Relaxed structures from a DFT study of interstitial H near the interface of nitrided SiO2 on the polar faces of 4H-SiC

They can include metastable forms and reference structures, such as a clean host or a free molecule. Learned potentials proposed many of the starting structures, and made any amorphous part.

A periodic cell (C83H4N13O62Si122, net moment 1 μB), relaxed in r2SCAN:
284
Lattice="11.0972 0 0 -0.4268 11.089 0 -0.4669 -0.38 26.8402" pbc="T T T"
C 7.989 0.703 0.545
C 2.028 2.06 0.716
C 3.287 7.29 0.7
C 0.208 7.949 0.692
C 10.131 2.941 0.799
C 6.343 6.515 0.758
N 5.006 1.378 0.926
C 1.216 5.059 0.867
N 8.377 8.786 0.89
N 5.407 9.566 0.868
N 2.451 10.25 0.944
N 10.545 10.971 0.901
N 7.096 3.608 0.975
N 4.195 4.285 0.976
N 9.252 5.824 1.01
Si 9.731 1.136 1.31
Si 5.029 7.853 1.282
Si 1.994 8.551 1.337
Si 10.048 9.289 1.301
Si 7.106 10.008 1.255
Si 1.578 0.325 1.363
Si 6.682 1.903 1.353
Si 3.759 2.588 1.365
Si 0.765 3.332 1.429
Si 8.778 4.136 1.434
Si 5.843 4.777 1.44
Si 2.946 5.515 1.429
Si 8.051 7.076 1.407
Si 4.14 10.758 1.363
Si -0.157 6.25 1.47
C 9.686 1.134 3.216
C 6.711 1.856 3.245
C 4.995 7.771 3.199
C 1.993 8.497 3.233
C 10.127 9.239 3.215
C 7.131 10.028 3.186
C 1.579 0.378 3.253
C 3.713 2.59 3.262
C 0.747 3.333 3.296
C 8.833 4.087 3.301
C 5.857 4.827 3.306
C 2.883 5.562 3.297
C -0.118 6.286 3.321
C 7.982 7.056 3.282
C 4.143 10.732 3.251
Si 8.839 10.488 3.848
Si 6.278 0.138 3.877
Si 3.288 0.869 3.895
Si 0.302 1.604 3.889
Si 8.409 2.352 3.891
Si 5.426 3.087 3.902
Si 2.455 3.827 3.918
Si 10.549 4.56 3.927
Si 7.559 5.326 3.925
Si 4.583 6.062 3.907
Si 1.593 6.785 3.91
Si 9.693 7.537 3.909
Si 6.701 8.297 3.86
Si 3.712 9.004 3.863
Si 0.724 9.739 3.878
C 6.278 0.134 5.777
C 3.292 0.871 5.79
C 0.303 1.606 5.783
C 8.414 2.349 5.784
C 5.431 3.089 5.792
C 2.448 3.831 5.803
C 10.551 4.566 5.807
C 7.56 5.32 5.806
C 4.578 6.061 5.795
C 1.589 6.788 5.8
C 9.692 7.534 5.796
C 6.696 8.281 5.769
C 3.714 9.001 5.77
C 0.731 9.737 5.777
C 8.839 10.481 5.756
Si 1.585 0.372 6.407
Si 9.693 1.111 6.399
Si 6.709 1.855 6.412
Si 3.725 2.596 6.419
Si 0.738 3.333 6.417
Si 8.837 4.079 6.411
Si 5.851 4.822 6.418
Si 2.874 5.56 6.421
Si -0.123 6.3 6.416
Si 7.98 7.048 6.414
Si 4.995 7.781 6.415
Si 2.012 8.511 6.419
Si 10.12 9.258 6.409
Si 7.131 9.998 6.403
Si 4.145 10.725 6.407
C 1.59 0.37 8.293
C 9.695 1.109 8.282
C 6.709 1.855 8.299
C 3.728 2.598 8.304
C 0.738 3.336 8.299
C 8.832 4.082 8.287
C 5.845 4.82 8.303
C 2.873 5.557 8.305
C -0.126 6.303 8.296
C 7.981 7.045 8.305
C 4.993 7.774 8.308
C 2.012 8.508 8.316
C 10.122 9.261 8.3
C 7.131 9.995 8.299
C 4.145 10.721 8.302
Si -0.114 -0.106 8.935
Si 7.994 0.629 8.936
Si 5.001 1.358 8.932
Si 2.024 2.089 8.92
Si 10.108 2.839 8.892
Si 7.123 3.587 8.921
Si 1.162 5.081 8.918
Si 9.266 5.808 8.925
Si 6.274 6.544 8.939
Si 0.297 8.026 8.941
Si 8.416 8.772 8.935
Si 5.426 9.491 8.942
Si 2.438 10.23 8.948
Si 4.144 4.325 8.95
Si 3.289 7.272 8.959
C -0.103 -0.097 10.838
C 8.002 0.634 10.838
C 5.001 1.351 10.821
C 2.027 2.084 10.801
C 10.101 2.844 10.755
C 7.118 3.59 10.803
C 1.158 5.091 10.796
C 9.265 5.809 10.818
C 6.276 6.541 10.835
C 0.285 8.03 10.842
C 8.419 8.78 10.829
C 5.424 9.476 10.842
C 4.146 4.324 10.858
C 3.281 7.257 10.871
C 2.438 10.218 10.853
Si 0.722 3.342 11.299
Si 6.704 1.868 11.435
Si 8.829 4.07 11.399
Si 7.988 7.052 11.433
Si 1.603 0.373 11.493
Si 9.727 1.145 11.457
Si 3.724 2.588 11.453
Si 5.861 4.82 11.475
Si 2.846 5.526 11.516
Si -0.128 6.303 11.466
Si 4.99 7.745 11.494
Si 1.99 8.487 11.485
Si 10.122 9.284 11.472
Si 7.128 9.998 11.456
Si 4.152 10.713 11.458
C 0.701 3.362 13.08
C 6.703 1.877 13.305
C 3.738 2.579 13.334
C 8.822 4.066 13.272
C 7.993 7.07 13.301
C 7.122 10.009 13.344
C 4.158 10.69 13.348
C 1.63 0.365 13.438
C 9.76 1.172 13.368
C 5.893 4.833 13.394
C -0.151 6.308 13.388
C 4.974 7.716 13.415
C 1.975 8.459 13.371
C 10.117 9.323 13.384
C 2.829 5.473 13.474
Si 10.55 4.513 13.823
Si 6.27 0.155 13.946
Si 8.422 2.368 13.915
Si 7.64 5.346 13.916
Si 3.689 8.966 13.931
Si 3.359 0.864 13.99
Si 0.444 1.753 13.97
Si 5.442 3.119 13.981
Si 2.308 3.66 13.959
Si 9.669 7.606 13.952
Si 6.699 8.269 13.974
Si 8.813 10.558 13.954
Si 4.553 5.963 14.068
Si 1.551 6.711 14.093
Si 0.735 9.724 14.056
H 10.631 4.252 15.262
C 1.426 2.664 15.365
O 7.996 5.451 15.525
H 6.714 8.261 15.455
O 3.673 0.927 15.616
O 8.399 2.214 15.559
O 3.493 8.909 15.554
O 8.564 10.749 15.589
N 6.322 0.415 15.69
N 5.372 3.102 15.746
O 4.57 5.692 15.711
N 9.538 7.78 15.673
N 0.757 9.442 15.812
N 1.592 6.787 15.878
Si 7.939 0.775 16.193
Si 5.07 1.459 16.29
Si 2.135 8.427 16.304
H 1.503 2.58 16.443
Si 8.968 6.356 16.46
Si 5.02 4.495 16.735
Si -0.605 8.808 16.699
O 10.296 5.507 16.917
Si 0.594 6.296 17.24
O 6.133 5.165 17.72
O 8.128 6.887 17.706
O 7.923 0.895 17.773
O 3.922 3.934 17.832
O 0.066 7.759 17.754
O 2.62 8.406 17.829
O 9.768 9.738 17.811
O 4.906 1.517 17.907
Si 6.839 6.378 18.521
O 1.194 5.703 18.645
Si 3.997 2.59 18.749
O 5.872 7.664 18.718
O 0.247 0.702 18.848
O 2.506 2.003 18.946
Si 9.999 10.497 19.216
Si 7.612 0.394 19.27
O 2.031 10.436 19.308
O 6.016 10.351 19.305
Si 2.456 8.876 19.355
Si 1.707 0.76 19.557
O 8.983 -0.252 19.787
Si 5.506 8.861 19.75
O 7.455 5.846 19.91
O 3.92 8.845 20.027
O 7.404 1.741 20.137
O 10.152 6.242 20.129
Si 0.694 6.406 20.056
O 1.432 7.871 20.123
O 4.614 2.797 20.219
O -0.384 9.832 20.553
Si 8.809 5.538 20.742
O 8.918 3.908 20.846
O 6.218 8.472 21.142
O 1.442 0.866 21.166
Si 7.912 2.725 21.331
O 1.2 5.667 21.409
Si 5.123 2.622 21.741
Si 0.211 10.688 21.823
O 6.539 3.4 21.892
O 5.442 1.083 22.159
O 8.566 6.138 22.214
O 7.595 10.441 22.159
O 8.644 1.856 22.493
Si 6.607 9.22 22.504
O 10.526 0.074 22.761
O 3.981 3.129 22.752
O 1.253 9.912 22.796
Si 8.969 0.348 22.995
Si 1.297 5.79 23.012
O 5.314 9.818 23.261
O 7.342 8.171 23.443
Si 5.279 0.246 23.537
Si 7.727 6.616 23.487
O 2.355 6.927 23.453
O 1.829 4.378 23.562
O 6.392 5.716 23.663
O -0.098 6.138 23.738
O 3.715 0.233 23.861
Si 3.185 3.667 24.042
Si 2.033 10.364 24.152
O 8.623 0.026 24.563
O 4.593 7.326 24.711
O 6.136 0.877 24.781
O 4.2 4.686 24.783
Si 5.298 5.867 24.833
O 8.632 6.538 24.805
Si 2.995 7.533 24.797
O 2.574 9.068 24.929
O 1.503 0.136 25.122
O 2.653 2.535 25.07
Si 10.121 6.057 25.097
O -0.052 2.166 25.208
O 8.268 2.375 25.35
Si 7.6 0.872 25.511
O 9.98 4.474 25.462
Si 1.425 1.656 25.68
Si 9.735 2.916 25.822
O 2.522 6.71 26.123
O -0.293 7.15 26.122
O 6.137 5.859 26.209
H 0.793 4.685 26.616

A periodic cell (C83H4N13O62Si122, charge +2, net moment 1 μB), relaxed in r2SCAN:
284
Lattice="11.0972 0 0 -0.4268 11.089 0 -0.4669 -0.38 26.8402" pbc="T T T"
C 7.985 0.705 0.548
C 2.027 2.063 0.718
C 3.286 7.291 0.694
C 0.209 7.951 0.686
C 10.129 2.943 0.799
C 6.343 6.518 0.757
N 5.005 1.384 0.931
C 1.215 5.061 0.871
N 8.375 8.791 0.894
N 5.405 9.572 0.872
N 2.449 10.255 0.949
N 10.543 10.976 0.905
N 7.095 3.613 0.98
N 4.193 4.289 0.982
N 9.251 5.828 1.014
Si 7.104 10.013 1.25
Si 9.728 1.141 1.306
Si 6.681 1.907 1.349
Si 5.028 7.857 1.273
Si 1.993 8.555 1.327
Si 10.046 9.293 1.292
Si 1.576 0.33 1.359
Si 3.756 2.593 1.36
Si 0.763 3.335 1.425
Si 8.778 4.139 1.429
Si 5.842 4.782 1.436
Si 2.944 5.519 1.426
Si 8.05 7.08 1.402
Si 4.138 10.764 1.358
Si -0.158 6.253 1.464
C 9.683 1.14 3.22
C 6.709 1.863 3.249
C 4.993 7.778 3.2
C 1.991 8.503 3.234
C 10.125 9.245 3.218
C 7.129 10.035 3.189
C 1.576 0.386 3.257
C 3.71 2.598 3.266
C 0.744 3.339 3.301
C 8.832 4.093 3.305
C 5.855 4.833 3.311
C 2.88 5.568 3.302
C -0.119 6.292 3.324
C 7.981 7.061 3.285
C 4.14 10.741 3.253
Si 8.837 10.495 3.842
Si 6.275 0.146 3.87
Si 3.285 0.876 3.888
Si 0.298 1.611 3.885
Si 8.407 2.359 3.887
Si 5.422 3.094 3.897
Si 2.451 3.834 3.913
Si 10.547 4.566 3.922
Si 7.558 5.332 3.919
Si 4.581 6.069 3.901
Si 1.59 6.793 3.904
Si 9.692 7.544 3.903
Si 6.699 8.303 3.851
Si 3.71 9.012 3.853
Si 0.722 9.748 3.87
C 6.274 0.145 5.781
C 3.287 0.882 5.795
C 0.298 1.618 5.792
C 8.411 2.359 5.792
C 5.424 3.099 5.799
C 2.442 3.841 5.811
C 10.549 4.575 5.816
C 7.56 5.328 5.812
C 4.574 6.069 5.801
C 1.586 6.799 5.805
C 9.691 7.543 5.802
C 6.695 8.29 5.769
C 3.71 9.012 5.771
C 0.727 9.751 5.782
C 8.836 10.493 5.763
Si 1.581 0.386 6.401
Si 9.689 1.124 6.397
Si 6.703 1.866 6.402
Si 3.717 2.605 6.412
Si 0.733 3.343 6.41
Si 8.836 4.086 6.408
Si 5.849 4.831 6.407
Si 2.868 5.571 6.413
Si -0.124 6.309 6.409
Si 7.978 7.058 6.403
Si 4.994 7.793 6.4
Si 2.008 8.525 6.405
Si 10.117 9.269 6.399
Si 7.127 10.007 6.391
Si 4.14 10.736 6.396
C 1.584 0.39 8.308
C 9.691 1.127 8.301
C 6.701 1.871 8.303
C 3.715 2.61 8.319
C 0.733 3.347 8.316
C 8.835 4.091 8.306
C 5.846 4.832 8.306
C 2.864 5.57 8.318
C -0.127 6.312 8.312
C 7.978 7.057 8.307
C 4.991 7.789 8.303
C 2.005 8.527 8.315
C 10.117 9.273 8.303
C 7.125 10.006 8.296
C 4.138 10.736 8.306
Si -0.119 -0.097 8.93
Si 7.981 0.639 8.92
Si 4.995 1.371 8.918
Si 2.009 2.107 8.927
Si 10.115 2.853 8.903
Si 7.124 3.6 8.914
Si 4.147 4.339 8.928
Si 1.154 5.081 8.918
Si 9.26 5.822 8.915
Si 6.269 6.56 8.924
Si 3.287 7.298 8.93
Si 0.293 8.041 8.927
Si 8.409 8.786 8.923
Si 5.419 9.507 8.929
Si 2.431 10.249 8.94
C -0.112 -0.087 10.841
C 7.981 0.646 10.823
C 4.995 1.369 10.826
C 10.114 2.858 10.812
C 7.123 3.606 10.82
C 4.149 4.342 10.848
C 1.152 5.084 10.843
C 9.261 5.823 10.828
C 6.269 6.56 10.831
C 3.281 7.298 10.849
C 0.282 8.047 10.847
C 8.409 8.796 10.827
C 5.412 9.498 10.839
C 2.01 2.107 10.858
C 2.426 10.244 10.858
Si 9.694 1.131 11.435
Si 6.701 1.88 11.431
Si 3.733 2.604 11.416
Si 0.719 3.345 11.376
Si 8.831 4.089 11.39
Si 2.868 5.581 11.431
Si -0.136 6.329 11.432
Si 7.975 7.074 11.422
Si 7.113 10.012 11.445
Si 1.585 0.375 11.51
Si 5.865 4.843 11.462
Si 4.991 7.772 11.482
Si 1.987 8.516 11.473
Si 10.106 9.298 11.466
Si 4.14 10.731 11.454
C 9.7 1.154 13.312
C 6.693 1.897 13.302
C 8.84 4.079 13.329
C 7.978 7.085 13.291
C 7.095 10.021 13.336
C 4.136 10.728 13.349
C 3.744 2.607 13.354
C 0.722 3.355 13.383
C 5.898 4.852 13.383
C 2.867 5.565 13.398
C -0.147 6.343 13.409
C 4.97 7.747 13.412
C 1.972 8.485 13.36
C 10.099 9.335 13.382
C 1.6 0.378 13.465
Si 2.46 3.83 13.644
Si 10.529 4.611 13.687
Si 8.405 2.349 13.923
Si 7.619 5.378 13.915
Si 3.685 9.001 13.931
Si 8.775 10.552 13.948
Si 6.253 0.173 13.954
Si 3.327 0.874 14.009
Si 0.29 1.603 14.042
Si 5.475 3.147 14.004
Si 9.629 7.642 13.955
Si 6.686 8.293 13.977
Si 4.594 6.008 14.067
Si 1.574 6.765 14.076
Si 0.715 9.718 14.071
O 7.955 5.442 15.516
H 6.705 8.274 15.457
O 3.638 1.003 15.621
O 8.389 2.202 15.557
O 3.485 8.964 15.551
O 8.54 10.742 15.58
N 6.301 0.427 15.69
N 5.387 3.12 15.748
O 4.552 5.687 15.691
N 9.488 7.766 15.662
N 1.663 6.782 15.834
N 0.731 9.399 15.812
C 0.363 1.784 15.859
Si 7.922 0.763 16.212
Si 5.063 1.481 16.305
Si 2.142 8.436 16.295
H -0.064 2.632 16.387
Si 9.027 6.275 16.404
H 0.783 1.025 16.507
O 10.44 5.376 16.506
Si 5.023 4.508 16.75
Si -0.628 8.751 16.708
Si 0.642 6.212 17.15
O 6.146 5.184 17.7
O -0.002 7.607 17.684
O 7.927 0.885 17.782
O 3.919 3.93 17.824
O 8.331 6.643 17.774
O 2.569 8.399 17.816
O 9.786 9.664 17.842
O 4.918 1.531 17.911
Si 6.936 6.326 18.536
O 1.149 5.609 18.579
O 6.073 7.692 18.649
O 0.33 0.602 18.835
Si 4.006 2.594 18.775
O 2.537 1.962 18.974
Si 10.037 10.443 19.244
Si 7.639 0.383 19.295
O 6.045 10.339 19.309
Si 2.499 8.82 19.368
O 2.128 10.392 19.399
Si 1.762 0.706 19.602
Si 5.59 8.82 19.722
O 9.025 -0.252 19.782
O 3.997 8.701 19.939
O 7.449 5.784 19.952
Si 0.693 6.335 20.026
O 10.156 6.184 20.108
O 1.446 7.795 20.062
O 7.43 1.729 20.15
O 4.646 2.828 20.222
O -0.357 9.777 20.575
Si 8.823 5.5 20.774
O 8.947 3.875 20.881
O 6.267 8.436 21.125
O 1.439 0.832 21.19
Si 7.933 2.698 21.366
O 1.211 5.627 21.388
Si 5.138 2.62 21.754
O 6.562 3.38 21.916
Si 0.222 10.644 21.853
O 5.436 1.07 22.143
O 8.589 6.137 22.226
O 7.604 10.421 22.155
O 8.664 1.823 22.515
Si 6.616 9.197 22.496
O 10.533 0.025 22.78
O 3.988 3.121 22.752
O 1.271 9.873 22.814
Si 8.979 0.312 23.013
Si 1.306 5.772 22.999
O 5.305 9.797 23.218
O 2.358 6.916 23.439
Si 5.28 0.225 23.52
Si 7.737 6.607 23.499
O 7.339 8.158 23.453
O 1.839 4.366 23.559
O 6.408 5.696 23.669
O -0.089 6.123 23.727
O 3.721 0.214 23.863
Si 3.193 3.656 24.046
Si 2.045 10.343 24.17
O 8.628 -0.005 24.578
O 4.598 7.308 24.703
O 6.144 0.85 24.764
O 4.212 4.67 24.79
Si 5.307 5.853 24.831
O 8.645 6.537 24.814
Si 3 7.514 24.79
O 2.584 9.049 24.949
O 1.512 0.123 25.132
O 2.658 2.525 25.073
Si 10.135 6.049 25.09
O -0.052 2.152 25.209
O 8.271 2.36 25.348
Si 7.601 0.858 25.505
O 9.987 4.468 25.463
Si 1.427 1.648 25.676
Si 9.736 2.909 25.814
O 2.529 6.69 26.121
O -0.28 7.142 26.121
O 6.142 5.856 26.213
H 0.792 4.686 26.62

A periodic cell (C83H4N13O62Si122, charge +2, net moment 1 μB), relaxed in r2SCAN:
284
Lattice="11.0972 0 0 -0.4268 11.089 0 -0.4669 -0.38 26.8402" pbc="T T T"
C 7.984 0.696 0.551
C 2.02 2.054 0.718
C 3.279 7.284 0.694
C 0.204 7.943 0.686
C 10.123 2.935 0.8
C 6.337 6.511 0.757
N 4.998 1.375 0.93
C 1.209 5.053 0.871
N 8.368 8.782 0.894
N 5.398 9.564 0.872
N 2.441 10.247 0.948
N 10.537 10.967 0.906
N 7.088 3.605 0.978
N 4.186 4.281 0.981
N 9.244 5.82 1.015
Si 9.723 1.132 1.308
Si 6.675 1.899 1.347
Si 5.021 7.849 1.273
Si 1.986 8.547 1.328
Si 10.04 9.284 1.291
Si 7.098 10.005 1.25
Si 1.569 0.322 1.358
Si 3.749 2.585 1.359
Si 0.757 3.327 1.425
Si 8.771 4.131 1.428
Si 5.835 4.774 1.434
Si 2.937 5.512 1.425
Si 8.043 7.072 1.403
Si 4.131 10.756 1.357
Si -0.165 6.245 1.464
C 9.675 1.132 3.221
C 6.7 1.855 3.248
C 4.984 7.769 3.2
C 1.982 8.495 3.235
C 10.117 9.236 3.217
C 7.12 10.026 3.189
C 1.568 0.377 3.257
C 3.701 2.59 3.266
C 0.736 3.331 3.301
C 8.823 4.085 3.305
C 5.846 4.825 3.31
C 2.872 5.561 3.301
C -0.128 6.284 3.324
C 7.972 7.053 3.286
C 4.131 10.732 3.252
Si 8.828 10.486 3.841
Si 6.266 0.138 3.869
Si 3.276 0.869 3.887
Si 0.29 1.603 3.884
Si 8.397 2.351 3.885
Si 5.413 3.087 3.895
Si 2.442 3.827 3.912
Si 10.538 4.558 3.921
Si 7.548 5.324 3.918
Si 4.571 6.061 3.901
Si 1.581 6.784 3.904
Si 9.682 7.534 3.902
Si 6.689 8.295 3.851
Si 3.701 9.004 3.854
Si 0.713 9.739 3.87
C 6.263 0.137 5.78
C 3.277 0.874 5.794
C 0.288 1.61 5.791
C 8.398 2.351 5.79
C 5.412 3.092 5.797
C 2.432 3.834 5.81
C 10.537 4.567 5.814
C 7.546 5.319 5.811
C 4.562 6.061 5.801
C 1.575 6.79 5.806
C 9.68 7.533 5.802
C 6.682 8.28 5.769
C 3.699 9.004 5.772
C 0.716 9.742 5.782
C 8.825 10.483 5.761
Si 1.571 0.378 6.397
Si 9.676 1.115 6.39
Si 6.69 1.858 6.4
Si 3.707 2.598 6.413
Si 0.723 3.336 6.409
Si 8.823 4.079 6.404
Si 5.836 4.823 6.409
Si 2.857 5.562 6.417
Si -0.135 6.3 6.41
Si 7.965 7.049 6.403
Si 4.981 7.784 6.403
Si 1.997 8.515 6.406
Si 10.105 9.258 6.396
Si 7.114 9.997 6.388
Si 4.129 10.729 6.396
C 1.572 0.383 8.305
C 9.675 1.118 8.295
C 6.685 1.864 8.301
C 3.703 2.604 8.317
C 0.72 3.341 8.314
C 8.819 4.084 8.301
C 5.83 4.824 8.308
C 2.851 5.561 8.32
C -0.139 6.302 8.313
C 7.964 7.048 8.307
C 4.976 7.779 8.306
C 1.993 8.517 8.318
C 10.104 9.262 8.301
C 7.11 9.995 8.294
C 4.125 10.729 8.307
Si -0.133 -0.107 8.912
Si 7.961 0.629 8.907
Si 4.979 1.367 8.926
Si 2.001 2.103 8.922
Si 10.099 2.849 8.891
Si 7.108 3.593 8.912
Si 4.13 4.331 8.943
Si 1.145 5.074 8.924
Si 9.247 5.814 8.914
Si 6.253 6.55 8.928
Si 3.273 7.284 8.944
Si 0.281 8.029 8.927
Si 8.394 8.775 8.919
Si 5.403 9.496 8.929
Si 2.42 10.239 8.932
C -0.129 -0.097 10.829
C 7.952 0.633 10.815
C 4.972 1.369 10.828
C 10.097 2.851 10.794
C 7.106 3.598 10.818
C 9.247 5.815 10.827
C 6.253 6.551 10.833
C 0.268 8.036 10.847
C 8.394 8.786 10.823
C 5.394 9.488 10.841
C 2 2.103 10.851
C 4.131 4.335 10.858
C 1.141 5.078 10.85
C 3.262 7.278 10.858
C 2.417 10.23 10.86
Si 1.581 0.372 11.447
Si 9.661 1.123 11.37
Si 6.675 1.876 11.428
Si 0.708 3.343 11.362
Si 8.812 4.081 11.381
Si -0.148 6.315 11.438
Si 7.958 7.063 11.421
Si 7.094 9.996 11.442
Si 3.715 2.61 11.469
Si 5.843 4.835 11.469
Si 2.855 5.559 11.497
Si 4.968 7.759 11.487
Si 1.975 8.499 11.478
Si 10.092 9.281 11.457
Si 4.133 10.732 11.456
C 9.657 1.13 13.291
C 6.68 1.888 13.302
C 0.694 3.334 13.337
C 8.819 4.074 13.321
C 7.964 7.077 13.29
C 7.08 10.008 13.334
C 4.124 10.724 13.349
C 3.717 2.615 13.36
C 5.879 4.844 13.39
C 2.843 5.535 13.413
C -0.154 6.325 13.418
C 4.95 7.738 13.419
C 1.955 8.486 13.363
C 10.088 9.322 13.37
C 1.592 0.374 13.503
Si 0.264 1.593 13.638
Si 10.51 4.59 13.687
Si 8.375 2.361 13.916
Si 7.597 5.372 13.918
Si 3.67 8.999 13.932
Si 8.758 10.513 13.942
Si 6.245 0.166 13.954
Si 3.352 0.903 14.018
Si 5.439 3.135 14.003
Si 2.418 3.811 14.014
Si 9.62 7.624 13.951
Si 6.667 8.277 13.978
Si 4.557 5.991 14.076
Si 1.583 6.751 14.083
Si 0.692 9.698 14.079
O 8.426 2.189 15.544
O 7.96 5.442 15.514
H 6.696 8.267 15.458
O 3.651 0.979 15.636
O 3.468 8.988 15.551
O 8.558 10.744 15.568
N 6.314 0.421 15.689
O 4.568 5.675 15.709
N 9.479 7.773 15.655
N 5.401 3.108 15.758
C 2.016 3.669 15.801
N 1.655 6.823 15.842
N 0.706 9.424 15.813
Si 7.933 0.758 16.208
H 1.433 2.824 16.168
Si 5.074 1.471 16.316
Si 2.125 8.468 16.299
Si 9.029 6.281 16.401
O 10.437 5.389 16.507
H 2.364 4.306 16.598
Si 10.451 8.758 16.709
Si 5.077 4.505 16.761
Si 0.638 6.226 17.144
O 6.216 5.196 17.676
O -0.009 7.621 17.685
O 7.939 0.888 17.776
O 8.36 6.669 17.779
O 2.549 8.463 17.82
O 9.751 9.666 17.838
O 4.942 1.512 17.923
O 4.035 3.947 17.908
Si 6.968 6.34 18.537
O 1.16 5.631 18.574
O 6.096 7.699 18.649
O 0.382 0.587 18.764
Si 4.058 2.581 18.807
O 2.567 1.985 18.974
Si 10.059 10.466 19.217
Si 7.664 0.403 19.299
O 6.09 10.338 19.321
Si 2.515 8.845 19.381
O 2.176 10.423 19.459
Si 1.779 0.728 19.587
Si 5.613 8.823 19.724
O 9.073 -0.179 19.787
O 4.02 8.702 19.925
O 7.471 5.792 19.953
Si 0.709 6.352 20.025
O 7.434 1.75 20.146
O 10.171 6.2 20.115
O 1.466 7.81 20.068
O 4.678 2.786 20.261
O -0.338 9.792 20.546
Si 8.842 5.506 20.778
O 8.967 3.881 20.883
O 6.272 8.428 21.133
O 1.397 0.875 21.164
Si 7.955 2.704 21.368
O 1.224 5.633 21.382
Si 5.173 2.605 21.79
Si 0.225 10.661 21.83
O 6.59 3.379 21.943
O 7.604 10.422 22.145
O 5.479 1.057 22.172
O 8.598 6.135 22.232
O 8.691 1.819 22.507
Si 6.625 9.194 22.5
O 10.536 -0.002 22.777
O 4.018 3.102 22.783
O 1.294 9.902 22.78
Si 8.985 0.304 23.006
Si 1.315 5.763 22.994
O 5.316 9.784 23.236
O 2.365 6.908 23.439
Si 5.293 0.211 23.54
O 1.853 4.354 23.541
Si 7.743 6.607 23.501
O 7.362 8.162 23.455
O 6.404 5.71 23.667
O -0.08 6.108 23.729
O 3.732 0.213 23.868
Si 3.202 3.652 24.055
Si 2.047 10.349 24.155
O 8.628 -0.01 24.571
O 4.595 7.316 24.716
O 6.142 0.834 24.791
O 4.209 4.678 24.797
Si 5.306 5.86 24.834
O 8.648 6.527 24.816
Si 2.996 7.514 24.791
O 2.569 9.047 24.933
O 1.511 0.124 25.118
O 2.656 2.528 25.085
Si 10.139 6.04 25.088
O -0.055 2.147 25.209
O 8.27 2.351 25.348
Si 7.607 0.847 25.511
O 9.986 4.46 25.465
Si 1.425 1.644 25.675
Si 9.733 2.901 25.815
O 2.52 6.692 26.12
O -0.281 7.134 26.121
O 6.145 5.856 26.213
H 0.786 4.678 26.621
